Relaxed crystal structures

BaCr2O4 (P21/m), relaxed in r2SCAN:
{"group": "P2_1/m", "cell": {"a": 5.158, "b": 5.905, "c": 6.359, "beta": 104.31}, "sites": [["Ba", "2e", 0.7138, 0.25, 0.5048], ["Cr", "2a", 0, 0, 0], ["Cr", "2e", 0.4953, 0.25, -0.0091], ["O", "4f", 0.3867, 0.0032, 0.1741], ["O", "2e", 0.8809, 0.25, 0.1613], ["O", "2e", 0.1177, 0.25, 0.8284]]}

BaV2O4 (P21/m), relaxed in r2SCAN:
{"group": "P2_1/m", "cell": {"a": 5.23, "b": 5.882, "c": 6.383, "beta": 103.5}, "sites": [["Ba", "2e", 0.7147, 0.25, 0.5035], ["V", "2a", 0, 0, 0], ["V", "2e", 0.4912, 0.25, -0.0109], ["O", "4f", 0.3922, 0.0026, 0.1796], ["O", "2e", 0.8832, 0.25, 0.1602], ["O", "2e", 0.1157, 0.25, 0.8228]]}

NaBa2Fe3O7 (R3), relaxed in r2SCAN:
{"group": "R3", "cell": {"a": 6.425, "c": 17.634}, "sites": [["Ba", "3a", 0, 0, 0.235], ["Ba", "3a", 0, 0, 0.46], ["Na", "3a", 0, 0, 0.8671], ["Fe", "9b", 0.8539, 0.1902, 0.0392], ["O", "3a", 0, 0, 0.0021], ["O", "9b", 0.5316, 0.0184, 0.0066], ["O", "9b", 0.9236, 0.2526, 0.1394]]}
